Relaxed structures from a DFT study of an adlayer of atomic Nb on Si-terminated NbSi2(10-12)

They can include metastable forms and reference structures, such as a clean host or a free molecule. Learned potentials proposed many of the starting structures, and made any amorphous part.

A slab (Nb28Si60), relaxed in rev-vdW-DF2 with the first 45 atoms held:
88
Lattice="14.3393 0 0 -4.658 10.7008 0 0 0 25" pbc="T T F"
Si 10.837 1.617 6
Si 6.56 2.243 6.037
Si -0.275 5.184 6
Si 9.787 5.81 6.037
Si 2.952 8.751 6
Si -1.325 9.377 6.037
Si 13.782 0.504 6.487
Si 2.67 4.071 6.487
Si 5.897 7.638 6.487
Nb 8.364 0.541 6.881
Si 4.105 1.081 6.863
Nb 11.592 4.108 6.881
Si 7.332 4.648 6.863
Nb 0.479 7.674 6.881
Si 10.559 8.215 6.863
Nb 0.284 2.986 7.313
Nb 3.511 6.553 7.313
Nb 6.738 10.12 7.313
Nb 1.702 0.082 7.744
Nb 4.929 3.648 7.744
Nb 8.156 7.215 7.744
Si 9.119 3.031 7.763
Si -1.993 6.598 7.763
Si 1.234 10.165 7.763
Si 12.238 1.901 8.138
Si 1.126 5.468 8.138
Si 4.353 9.035 8.138
Si 6.803 2.023 8.588
Si 2.526 2.649 8.626
Si 10.03 5.59 8.588
Si 5.753 6.216 8.626
Si -1.082 9.157 8.588
Si 8.981 9.783 8.626
Si 9.748 0.911 9.076
Si -1.364 4.478 9.076
Si 1.863 8.045 9.076
Nb 4.331 0.947 9.47
Si 0.071 1.487 9.451
Nb 7.558 4.514 9.47
Si 3.298 5.054 9.451
Nb 10.785 8.081 9.47
Si 6.525 8.621 9.451
Nb 10.589 3.393 9.901
Nb -0.523 6.96 9.901
Nb 2.704 10.526 9.901
Nb 12.008 0.508 10.328
Si 5.086 3.42 10.322
Nb 0.896 4.029 10.298
Si 8.307 6.99 10.32
Nb 4.116 7.631 10.324
Si -2.796 10.553 10.321
Si 8.224 2.299 10.717
Si 11.431 5.861 10.71
Si 0.336 9.439 10.732
Si 2.739 2.418 11.237
Si 12.823 3.045 11.177
Si 1.733 6.642 11.194
Si 4.952 10.21 11.183
Si 5.958 5.998 11.253
Si 9.18 9.563 11.258
Si 5.705 1.318 11.716
Si 8.94 4.892 11.707
Si -2.165 8.45 11.708
Nb 0.32 1.377 12.033
Nb 3.543 4.954 12.04
Si -0.715 5.414 11.954
Nb 6.767 8.522 12.043
Si 2.562 9.037 12.22
Si 10.474 1.913 12.257
Nb 3.353 0.2 12.411
Nb 6.592 3.769 12.407
Nb 9.813 7.334 12.423
Nb 7.957 0.888 12.877
Si 1.121 3.894 12.93
Nb 11.237 4.506 12.913
Nb 0.06 7.97 12.884
Si 12.275 0.295 12.961
Si 4.385 7.392 12.954
Si 4.183 2.644 13.201
Si 7.426 6.213 13.213
Si -3.68 9.777 13.209
Si 13.001 2.74 13.607
Si 8.917 3.304 13.598
Si 1.804 6.212 13.634
Si 4.959 9.777 13.589
Si 1.023 10.412 13.61
Si -2.328 6.935 13.746
Nb -0.551 5.256 14.411

A slab (Nb28Si60), relaxed in rev-vdW-DF2 with the first 45 atoms held:
88
Lattice="14.3393 0 0 -4.658 10.7008 0 0 0 25" pbc="T T F"
Si 10.837 1.617 6
Si 6.56 2.243 6.037
Si -0.275 5.184 6
Si 9.787 5.81 6.037
Si 2.952 8.751 6
Si -1.325 9.377 6.037
Si 13.782 0.504 6.487
Si 2.67 4.071 6.487
Si 5.897 7.638 6.487
Nb 8.364 0.541 6.881
Si 4.105 1.081 6.863
Nb 11.592 4.108 6.881
Si 7.332 4.648 6.863
Nb 0.479 7.674 6.881
Si 10.559 8.215 6.863
Nb 0.284 2.986 7.313
Nb 3.511 6.553 7.313
Nb 6.738 10.12 7.313
Nb 1.702 0.082 7.744
Nb 4.929 3.648 7.744
Nb 8.156 7.215 7.744
Si 9.119 3.031 7.763
Si -1.993 6.598 7.763
Si 1.234 10.165 7.763
Si 12.238 1.901 8.138
Si 1.126 5.468 8.138
Si 4.353 9.035 8.138
Si 6.803 2.023 8.588
Si 2.526 2.649 8.626
Si 10.03 5.59 8.588
Si 5.753 6.216 8.626
Si -1.082 9.157 8.588
Si 8.981 9.783 8.626
Si 9.748 0.911 9.076
Si -1.364 4.478 9.076
Si 1.863 8.045 9.076
Nb 4.331 0.947 9.47
Si 0.071 1.487 9.451
Nb 7.558 4.514 9.47
Si 3.298 5.054 9.451
Nb 10.785 8.081 9.47
Si 6.525 8.621 9.451
Nb 10.589 3.393 9.901
Nb -0.523 6.96 9.901
Nb 2.704 10.526 9.901
Nb 12.001 0.489 10.305
Si 5.084 3.451 10.303
Nb 0.893 4.052 10.338
Si 8.319 6.996 10.321
Nb 4.114 7.627 10.309
Si -2.805 10.556 10.325
Si 8.229 2.295 10.703
Si 11.448 5.871 10.718
Si 0.343 9.422 10.713
Si 2.753 2.414 11.131
Si 12.835 3.05 11.18
Si 5.943 6.027 11.243
Si 1.734 6.616 11.194
Si 4.953 10.197 11.171
Si 9.185 9.577 11.271
Si 5.738 1.343 11.585
Si 8.951 4.894 11.712
Si -2.18 8.47 11.709
Nb 3.545 4.928 12.047
Nb 6.771 8.525 12.04
Nb 0.33 1.379 12.056
Si 10.455 1.893 12.214
Si -0.696 5.472 12.18
Si 2.581 9.026 12.189
Nb 6.613 3.779 12.333
Nb 3.381 0.205 12.411
Nb 9.813 7.344 12.404
Nb 0.08 7.985 12.847
Si 12.273 0.249 12.94
Nb 7.949 0.876 12.884
Nb 11.19 4.443 12.873
Si 1.164 3.784 13.006
Si 4.394 7.322 12.958
Si 7.415 6.207 13.185
Si -3.663 9.764 13.225
Si 3.319 2.619 13.437
Si 12.852 2.631 13.587
Si 8.908 3.271 13.635
Si 1.6 6.096 13.6
Si -2.194 6.864 13.606
Si 4.895 9.67 13.567
Si 0.98 10.219 13.754
Nb 5.676 1.971 14.069

A slab (Nb31Si60), relaxed in rev-vdW-DF2 with the first 45 atoms held:
91
Lattice="14.3393 0 0 -4.658 10.7008 0 0 0 25" pbc="T T F"
Si 10.837 1.617 6
Si 6.56 2.243 6.037
Si -0.275 5.184 6
Si 9.787 5.81 6.037
Si 2.952 8.751 6
Si -1.325 9.377 6.037
Si 13.782 0.504 6.487
Si 2.67 4.071 6.487
Si 5.897 7.638 6.487
Nb 8.364 0.541 6.881
Si 4.105 1.081 6.863
Nb 11.592 4.108 6.881
Si 7.332 4.648 6.863
Nb 0.479 7.674 6.881
Si 10.559 8.215 6.863
Nb 0.284 2.986 7.313
Nb 3.511 6.553 7.313
Nb 6.738 10.12 7.313
Nb 1.702 0.082 7.744
Nb 4.929 3.648 7.744
Nb 8.156 7.215 7.744
Si 9.119 3.031 7.763
Si -1.993 6.598 7.763
Si 1.234 10.165 7.763
Si 12.238 1.901 8.138
Si 1.126 5.468 8.138
Si 4.353 9.035 8.138
Si 6.803 2.023 8.588
Si 2.526 2.649 8.626
Si 10.03 5.59 8.588
Si 5.753 6.216 8.626
Si -1.082 9.157 8.588
Si 8.981 9.783 8.626
Si 9.748 0.911 9.076
Si -1.364 4.478 9.076
Si 1.863 8.045 9.076
Nb 4.331 0.947 9.47
Si 0.071 1.487 9.451
Nb 7.558 4.514 9.47
Si 3.298 5.054 9.451
Nb 10.785 8.081 9.47
Si 6.525 8.621 9.451
Nb 10.589 3.393 9.901
Nb -0.523 6.96 9.901
Nb 2.704 10.526 9.901
Nb 12.004 0.457 10.32
Si 5.098 3.426 10.317
Nb 0.893 4.063 10.326
Si 8.305 6.985 10.315
Nb 4.107 7.62 10.316
Si -2.779 10.581 10.353
Si 8.193 2.317 10.715
Si 11.471 5.834 10.748
Si 0.307 9.418 10.749
Si 9.259 9.572 11.13
Si 2.706 2.419 11.237
Si 12.857 3.042 11.214
Si 5.966 6.017 11.219
Si 1.7 6.614 11.19
Si 4.972 10.139 11.193
Si 5.781 1.261 11.615
Si -2.149 8.469 11.605
Si 8.906 4.872 11.739
Si 10.366 1.854 11.964
Nb 3.557 4.995 12.027
Si 2.443 9.005 11.975
Nb 0.33 1.324 12.084
Nb 6.823 8.502 12.07
Si -0.686 5.432 12.262
Nb 6.522 3.782 12.438
Nb 9.789 7.318 12.408
Nb 3.457 0.228 12.479
Nb 8.037 0.81 12.844
Si 1.167 3.826 12.938
Nb 11.146 4.351 12.881
Nb 0.103 7.958 12.917
Si 12.196 0.315 12.977
Si 4.371 7.678 12.971
Si 7.371 6.205 13.216
Si 4.057 2.838 13.268
Si 9.42 9.65 13.539
Si 12.903 2.613 13.667
Si -2.307 6.643 13.732
Si 2.185 6.559 13.659
Si 8.679 3.307 13.792
Si 5.142 9.9 13.909
Nb -2.439 9.117 14.064
Nb 5.807 1.348 14.155
Nb 10.488 1.686 14.441
Nb 2.582 9.179 14.427
Si 0.021 9.859 14.675

A slab (Nb31Si60), relaxed in rev-vdW-DF2 with the first 45 atoms held:
91
Lattice="14.3393 0 0 -4.658 10.7008 0 0 0 25" pbc="T T F"
Si 10.837 1.617 6
Si 6.56 2.243 6.037
Si -0.275 5.184 6
Si 9.787 5.81 6.037
Si 2.952 8.751 6
Si -1.325 9.377 6.037
Si 13.782 0.504 6.487
Si 2.67 4.071 6.487
Si 5.897 7.638 6.487
Nb 8.364 0.541 6.881
Si 4.105 1.081 6.863
Nb 11.592 4.108 6.881
Si 7.332 4.648 6.863
Nb 0.479 7.674 6.881
Si 10.559 8.215 6.863
Nb 0.284 2.986 7.313
Nb 3.511 6.553 7.313
Nb 6.738 10.12 7.313
Nb 1.702 0.082 7.744
Nb 4.929 3.648 7.744
Nb 8.156 7.215 7.744
Si 9.119 3.031 7.763
Si -1.993 6.598 7.763
Si 1.234 10.165 7.763
Si 12.238 1.901 8.138
Si 1.126 5.468 8.138
Si 4.353 9.035 8.138
Si 6.803 2.023 8.588
Si 2.526 2.649 8.626
Si 10.03 5.59 8.588
Si 5.753 6.216 8.626
Si -1.082 9.157 8.588
Si 8.981 9.783 8.626
Si 9.748 0.911 9.076
Si -1.364 4.478 9.076
Si 1.863 8.045 9.076
Nb 4.331 0.947 9.47
Si 0.071 1.487 9.451
Nb 7.558 4.514 9.47
Si 3.298 5.054 9.451
Nb 10.785 8.081 9.47
Si 6.525 8.621 9.451
Nb 10.589 3.393 9.901
Nb -0.523 6.96 9.901
Nb 2.704 10.526 9.901
Nb 12.003 0.468 10.328
Si 5.091 3.425 10.322
Nb 0.888 4.045 10.308
Si 8.309 6.995 10.326
Nb 4.113 7.605 10.309
Si -2.802 10.575 10.307
Si 8.2 2.3 10.734
Si 11.445 5.848 10.745
Si 0.332 9.418 10.725
Si 9.248 9.571 11.117
Si 2.738 2.461 11.214
Si 12.858 3.031 11.237
Si 5.983 6.019 11.247
Si 1.718 6.617 11.228
Si 4.956 10.175 11.249
Si -2.159 8.469 11.619
Si 5.719 1.319 11.732
Si 8.943 4.893 11.723
Si 10.341 1.832 11.982
Nb 3.575 4.987 12.035
Si -0.742 5.383 12.005
Si 2.479 8.974 11.979
Nb 0.372 1.352 12.053
Nb 6.843 8.536 12.074
Nb 3.379 0.219 12.355
Nb 6.568 3.781 12.423
Nb 9.808 7.345 12.429
Nb 7.965 0.838 12.894
Si 1.207 3.948 12.931
Nb 11.198 4.362 12.884
Si 4.442 7.622 12.929
Nb 0.08 7.97 12.927
Si 12.284 0.412 12.987
Si 4.162 2.704 13.178
Si 7.406 6.22 13.233
Si 9.595 9.744 13.471
Si 8.765 3.304 13.711
Si 12.999 2.73 13.791
Si 1.911 6.31 13.777
Si 0.848 10.44 13.79
Si -2.392 6.7 13.884
Si 5.123 9.928 13.857
Nb -2.309 9.192 14.08
Nb 2.705 8.857 14.438
Nb 10.595 1.749 14.455
Nb -0.424 5.228 14.472

A slab (Nb31Si60), relaxed in rev-vdW-DF2 with the first 45 atoms held:
91
Lattice="14.3393 0 0 -4.658 10.7008 0 0 0 25" pbc="T T F"
Si 10.837 1.617 6
Si 6.56 2.243 6.037
Si -0.275 5.184 6
Si 9.787 5.81 6.037
Si 2.952 8.751 6
Si -1.325 9.377 6.037
Si 13.782 0.504 6.487
Si 2.67 4.071 6.487
Si 5.897 7.638 6.487
Nb 8.364 0.541 6.881
Si 4.105 1.081 6.863
Nb 11.592 4.108 6.881
Si 7.332 4.648 6.863
Nb 0.479 7.674 6.881
Si 10.559 8.215 6.863
Nb 0.284 2.986 7.313
Nb 3.511 6.553 7.313
Nb 6.738 10.12 7.313
Nb 1.702 0.082 7.744
Nb 4.929 3.648 7.744
Nb 8.156 7.215 7.744
Si 9.119 3.031 7.763
Si -1.993 6.598 7.763
Si 1.234 10.165 7.763
Si 12.238 1.901 8.138
Si 1.126 5.468 8.138
Si 4.353 9.035 8.138
Si 6.803 2.023 8.588
Si 2.526 2.649 8.626
Si 10.03 5.59 8.588
Si 5.753 6.216 8.626
Si -1.082 9.157 8.588
Si 8.981 9.783 8.626
Si 9.748 0.911 9.076
Si -1.364 4.478 9.076
Si 1.863 8.045 9.076
Nb 4.331 0.947 9.47
Si 0.071 1.487 9.451
Nb 7.558 4.514 9.47
Si 3.298 5.054 9.451
Nb 10.785 8.081 9.47
Si 6.525 8.621 9.451
Nb 10.589 3.393 9.901
Nb -0.523 6.96 9.901
Nb 2.704 10.526 9.901
Nb 12.008 0.466 10.313
Si 5.093 3.422 10.327
Nb 0.883 4.034 10.316
Si 8.319 7 10.332
Nb 4.124 7.605 10.315
Si -2.79 10.555 10.334
Si 8.202 2.299 10.734
Si 11.419 5.87 10.733
Si 0.322 9.427 10.767
Si 12.834 3.05 11.225
Si 6.023 6.006 11.163
Si 1.712 6.635 11.208
Si 9.216 9.564 11.24
Si 4.956 10.185 11.225
Si 2.775 2.438 11.268
Si 5.687 1.345 11.761
Si 8.887 4.9 11.775
Si -2.165 8.443 11.768
Nb 0.344 1.399 12.046
Si 10.359 1.838 11.98
Nb 3.561 4.97 11.96
Si -0.764 5.411 11.983
Nb 6.805 8.531 12.019
Si 2.516 8.948 11.997
Nb 9.803 7.34 12.445
Nb 3.333 0.207 12.459
Nb 6.528 3.802 12.475
Si 12.284 0.424 12.935
Nb 7.969 0.825 12.88
Si 1.101 4.004 12.919
Nb 11.181 4.408 12.883
Nb 0.159 7.933 12.932
Si 4.535 7.459 13.029
Si -3.737 9.809 13.239
Si 4.183 2.708 13.388
Si 6.983 6.28 13.386
Si 8.777 3.283 13.72
Si -2.316 6.85 13.735
Si 0.917 10.429 13.729
Si 12.996 2.755 13.777
Si 5.123 9.89 13.776
Si 1.987 6.28 14.016
Nb 4.406 5.182 14.328
Nb 10.622 1.729 14.45
Nb -0.472 5.277 14.461
Nb 2.764 8.855 14.453

A slab (Nb31Si60), relaxed in rev-vdW-DF2 with the first 45 atoms held:
91
Lattice="14.3393 0 0 -4.658 10.7008 0 0 0 25" pbc="T T F"
Si 10.837 1.617 6
Si 6.56 2.243 6.037
Si -0.275 5.184 6
Si 9.787 5.81 6.037
Si 2.952 8.751 6
Si -1.325 9.377 6.037
Si 13.782 0.504 6.487
Si 2.67 4.071 6.487
Si 5.897 7.638 6.487
Nb 8.364 0.541 6.881
Si 4.105 1.081 6.863
Nb 11.592 4.108 6.881
Si 7.332 4.648 6.863
Nb 0.479 7.674 6.881
Si 10.559 8.215 6.863
Nb 0.284 2.986 7.313
Nb 3.511 6.553 7.313
Nb 6.738 10.12 7.313
Nb 1.702 0.082 7.744
Nb 4.929 3.648 7.744
Nb 8.156 7.215 7.744
Si 9.119 3.031 7.763
Si -1.993 6.598 7.763
Si 1.234 10.165 7.763
Si 12.238 1.901 8.138
Si 1.126 5.468 8.138
Si 4.353 9.035 8.138
Si 6.803 2.023 8.588
Si 2.526 2.649 8.626
Si 10.03 5.59 8.588
Si 5.753 6.216 8.626
Si -1.082 9.157 8.588
Si 8.981 9.783 8.626
Si 9.748 0.911 9.076
Si -1.364 4.478 9.076
Si 1.863 8.045 9.076
Nb 4.331 0.947 9.47
Si 0.071 1.487 9.451
Nb 7.558 4.514 9.47
Si 3.298 5.054 9.451
Nb 10.785 8.081 9.47
Si 6.525 8.621 9.451
Nb 10.589 3.393 9.901
Nb -0.523 6.96 9.901
Nb 2.704 10.526 9.901
Nb 12.01 0.497 10.331
Si 5.099 3.425 10.325
Nb 0.902 4.053 10.335
Si 8.322 6.989 10.337
Nb 4.114 7.601 10.311
Si -2.761 10.569 10.347
Si 8.203 2.325 10.715
Si 0.278 9.444 10.739
Si 11.402 5.861 10.76
Si 2.747 2.401 11.203
Si 12.828 3.039 11.17
Si 5.973 5.998 11.247
Si 1.733 6.594 11.19
Si 9.174 9.533 11.231
Si 4.989 10.173 11.174
Si 5.719 1.247 11.63
Si 8.916 4.893 11.72
Si -2.151 8.392 11.661
Nb 0.339 1.419 12.029
Nb 3.563 4.976 12.029
Si -0.776 5.441 11.98
Si 2.462 8.999 11.961
Nb 6.783 8.492 12.053
Si 10.477 1.838 12.27
Nb 6.545 3.741 12.443
Nb 9.809 7.333 12.52
Nb 3.345 0.216 12.554
Nb 7.97 0.773 12.814
Si 12.325 0.276 12.948
Nb 11.199 4.376 12.881
Nb 0.128 7.923 12.856
Si 1.145 4.052 12.998
Si 4.272 7.489 12.967
Si 7.382 6.2 13.235
Si 3.952 2.8 13.29
Si -3.883 9.942 13.284
Si -1.095 2.985 13.617
Si 8.886 3.225 13.556
Si 5.061 9.721 13.683
Si 1.94 6.362 13.819
Nb 5.767 1.308 14.161
Nb -2.156 8.461 14.225
Nb -0.641 5.595 14.425
Nb 2.554 9.115 14.418
Si 11.16 6.233 14.562
Si 0.039 9.82 14.647

A slab (Nb33Si60), relaxed in rev-vdW-DF2 with the first 45 atoms held:
93
Lattice="14.3393 0 0 -4.658 10.7008 0 0 0 25" pbc="T T F"
Si 10.837 1.617 6
Si 6.56 2.243 6.037
Si -0.275 5.184 6
Si 9.787 5.81 6.037
Si 2.952 8.751 6
Si -1.325 9.377 6.037
Si 13.782 0.504 6.487
Si 2.67 4.071 6.487
Si 5.897 7.638 6.487
Nb 8.364 0.541 6.881
Si 4.105 1.081 6.863
Nb 11.592 4.108 6.881
Si 7.332 4.648 6.863
Nb 0.479 7.674 6.881
Si 10.559 8.215 6.863
Nb 0.284 2.986 7.313
Nb 3.511 6.553 7.313
Nb 6.738 10.12 7.313
Nb 1.702 0.082 7.744
Nb 4.929 3.648 7.744
Nb 8.156 7.215 7.744
Si 9.119 3.031 7.763
Si -1.993 6.598 7.763
Si 1.234 10.165 7.763
Si 12.238 1.901 8.138
Si 1.126 5.468 8.138
Si 4.353 9.035 8.138
Si 6.803 2.023 8.588
Si 2.526 2.649 8.626
Si 10.03 5.59 8.588
Si 5.753 6.216 8.626
Si -1.082 9.157 8.588
Si 8.981 9.783 8.626
Si 9.748 0.911 9.076
Si -1.364 4.478 9.076
Si 1.863 8.045 9.076
Nb 4.331 0.947 9.47
Si 0.071 1.487 9.451
Nb 7.558 4.514 9.47
Si 3.298 5.054 9.451
Nb 10.785 8.081 9.47
Si 6.525 8.621 9.451
Nb 10.589 3.393 9.901
Nb -0.523 6.96 9.901
Nb 2.704 10.526 9.901
Nb 12.008 0.462 10.326
Si 5.099 3.425 10.327
Nb 0.883 4.034 10.312
Si 8.322 7 10.324
Nb 4.105 7.614 10.32
Si -2.767 10.584 10.355
Si 8.205 2.317 10.723
Si 11.428 5.848 10.741
Si 0.305 9.409 10.793
Si 9.278 9.583 11.129
Si 2.75 2.437 11.235
Si 12.851 3.004 11.244
Si 6.018 6.035 11.162
Si 1.706 6.63 11.205
Si 4.978 10.149 11.201
Si 5.786 1.271 11.628
Si -2.138 8.46 11.634
Si 8.846 4.909 11.821
Si 10.355 1.874 11.973
Nb 3.567 5.004 11.969
Si -0.772 5.372 11.996
Si 2.459 8.964 12.013
Nb 0.377 1.316 12.097
Nb 6.861 8.535 12.05
Nb 9.798 7.337 12.429
Nb 3.451 0.232 12.479
Nb 6.466 3.814 12.495
Nb 8.044 0.79 12.86
Si 1.074 3.883 12.904
Nb 11.16 4.365 12.878
Si 12.211 0.377 12.99
Si 4.507 7.551 13.038
Nb 0.108 7.826 12.99
Si 3.959 2.87 13.394
Si 6.985 6.271 13.384
Si 9.42 9.68 13.534
Si 12.957 2.738 13.784
Si 8.678 3.293 13.791
Si -2.428 6.674 13.893
Si 5.194 9.889 13.864
Si 2.037 6.322 14.016
Nb -2.425 9.177 14.082
Nb 5.824 1.421 14.167
Nb 4.472 5.284 14.347
Nb 10.515 1.723 14.442
Nb 2.654 9.076 14.445
Nb -0.412 5.225 14.463
Si 0.107 9.86 14.589

A slab (Nb33Si60), relaxed in rev-vdW-DF2 with the first 45 atoms held:
93
Lattice="14.3393 0 0 -4.658 10.7008 0 0 0 25" pbc="T T F"
Si 10.837 1.617 6
Si 6.56 2.243 6.037
Si -0.275 5.184 6
Si 9.787 5.81 6.037
Si 2.952 8.751 6
Si -1.325 9.377 6.037
Si 13.782 0.504 6.487
Si 2.67 4.071 6.487
Si 5.897 7.638 6.487
Nb 8.364 0.541 6.881
Si 4.105 1.081 6.863
Nb 11.592 4.108 6.881
Si 7.332 4.648 6.863
Nb 0.479 7.674 6.881
Si 10.559 8.215 6.863
Nb 0.284 2.986 7.313
Nb 3.511 6.553 7.313
Nb 6.738 10.12 7.313
Nb 1.702 0.082 7.744
Nb 4.929 3.648 7.744
Nb 8.156 7.215 7.744
Si 9.119 3.031 7.763
Si -1.993 6.598 7.763
Si 1.234 10.165 7.763
Si 12.238 1.901 8.138
Si 1.126 5.468 8.138
Si 4.353 9.035 8.138
Si 6.803 2.023 8.588
Si 2.526 2.649 8.626
Si 10.03 5.59 8.588
Si 5.753 6.216 8.626
Si -1.082 9.157 8.588
Si 8.981 9.783 8.626
Si 9.748 0.911 9.076
Si -1.364 4.478 9.076
Si 1.863 8.045 9.076
Nb 4.331 0.947 9.47
Si 0.071 1.487 9.451
Nb 7.558 4.514 9.47
Si 3.298 5.054 9.451
Nb 10.785 8.081 9.47
Si 6.525 8.621 9.451
Nb 10.589 3.393 9.901
Nb -0.523 6.96 9.901
Nb 2.704 10.526 9.901
Nb 12.012 0.466 10.319
Si 5.098 3.421 10.329
Nb 0.876 4.053 10.347
Nb 4.123 7.597 10.323
Si -2.781 10.558 10.326
Si 8.337 7.019 10.354
Si 0.315 9.449 10.746
Si 8.202 2.281 10.756
Si 11.402 5.852 10.767
Si 1.716 6.614 11.147
Si 2.782 2.457 11.239
Si 12.83 3.052 11.223
Si 6.028 6.007 11.158
Si 9.196 9.547 11.2
Si 4.971 10.155 11.241
Si -2.082 8.386 11.625
Si 8.934 4.908 11.653
Si 5.663 1.343 11.797
Nb 0.361 1.438 12.016
Si 10.356 1.793 11.998
Nb 3.541 4.963 11.954
Si -0.811 5.448 11.995
Si 2.5 8.972 11.988
Nb 6.796 8.464 12.074
Nb 3.28 0.212 12.472
Nb 6.537 3.8 12.483
Nb 9.898 7.367 12.481
Si 12.335 0.368 12.938
Nb 7.947 0.772 12.887
Nb 11.177 4.314 12.944
Nb 0.195 7.909 12.901
Si 1.017 4.022 13.002
Si 4.379 7.456 13.034
Si -3.912 9.978 13.278
Si 4.173 2.705 13.37
Si 6.392 6.221 13.594
Si 13.101 2.785 13.806
Si 5.119 9.871 13.772
Si 0.821 10.424 13.805
Si 8.679 3.069 13.893
Si 1.874 6.289 14.076
Nb -2.067 8.562 14.146
Nb 8.771 5.544 14.159
Nb 4.126 5.11 14.405
Nb 10.728 1.692 14.455
Nb -0.667 5.47 14.453
Nb 2.677 8.839 14.455
Si 11.219 6.323 14.618

A slab (Nb37Si60), relaxed in rev-vdW-DF2 with the first 45 atoms held:
97
Lattice="14.3393 0 0 -4.658 10.7008 0 0 0 25" pbc="T T F"
Si 10.837 1.617 6
Si 6.56 2.243 6.037
Si -0.275 5.184 6
Si 9.787 5.81 6.037
Si 2.952 8.751 6
Si -1.325 9.377 6.037
Si 13.782 0.504 6.487
Si 2.67 4.071 6.487
Si 5.897 7.638 6.487
Nb 8.364 0.541 6.881
Si 4.105 1.081 6.863
Nb 11.592 4.108 6.881
Si 7.332 4.648 6.863
Nb 0.479 7.674 6.881
Si 10.559 8.215 6.863
Nb 0.284 2.986 7.313
Nb 3.511 6.553 7.313
Nb 6.738 10.12 7.313
Nb 1.702 0.082 7.744
Nb 4.929 3.648 7.744
Nb 8.156 7.215 7.744
Si 9.119 3.031 7.763
Si -1.993 6.598 7.763
Si 1.234 10.165 7.763
Si 12.238 1.901 8.138
Si 1.126 5.468 8.138
Si 4.353 9.035 8.138
Si 6.803 2.023 8.588
Si 2.526 2.649 8.626
Si 10.03 5.59 8.588
Si 5.753 6.216 8.626
Si -1.082 9.157 8.588
Si 8.981 9.783 8.626
Si 9.748 0.911 9.076
Si -1.364 4.478 9.076
Si 1.863 8.045 9.076
Nb 4.331 0.947 9.47
Si 0.071 1.487 9.451
Nb 7.558 4.514 9.47
Si 3.298 5.054 9.451
Nb 10.785 8.081 9.47
Si 6.525 8.621 9.451
Nb 10.589 3.393 9.901
Nb -0.523 6.96 9.901
Nb 2.704 10.526 9.901
Nb 11.999 0.468 10.32
Nb 0.885 4.044 10.307
Nb 4.11 7.595 10.337
Si 5.117 3.435 10.377
Si 8.348 6.993 10.378
Si -2.764 10.568 10.371
Si 8.175 2.291 10.779
Si 11.389 5.861 10.78
Si 0.282 9.428 10.776
Si 2.797 2.423 11.189
Si 12.847 3.036 11.167
Si 6.008 5.988 11.225
Si 1.729 6.607 11.186
Si 9.253 9.564 11.202
Si 4.962 10.174 11.157
Si 5.745 1.223 11.682
Si 8.955 4.802 11.682
Si -2.17 8.39 11.675
Nb 0.338 1.408 11.985
Si 10.35 1.827 12.005
Nb 3.525 4.946 12.016
Si -0.794 5.434 12.01
Nb 6.786 8.541 11.987
Si 2.447 8.977 12.006
Nb 3.292 0.213 12.623
Nb 9.742 7.367 12.646
Nb 6.513 3.788 12.651
Nb 8.067 0.701 12.928
Si 1.034 3.938 12.892
Nb 11.262 4.258 12.921
Nb 0.133 7.845 12.915
Si 12.3 0.38 13.009
Si 4.352 7.538 13.016
Si 3.809 2.767 13.498
Si 6.994 6.426 13.543
Si -4.29 9.97 13.59
Si 13.128 2.704 14.019
Si 2.062 6.456 13.998
Si 5.266 9.834 14.036
Nb 5.735 1.338 14.219
Nb 8.942 4.934 14.212
Nb -2.237 8.544 14.19
Nb 1.312 1.76 14.395
Nb 4.645 5.255 14.4
Nb 7.729 8.839 14.387
Nb 10.526 1.863 14.462
Nb -0.515 5.499 14.463
Nb 2.657 9.054 14.472
Si 11.254 6.197 14.645
Si 7.996 2.63 14.679
Si 0.096 9.755 14.671
Nb 2.34 4.135 15.045
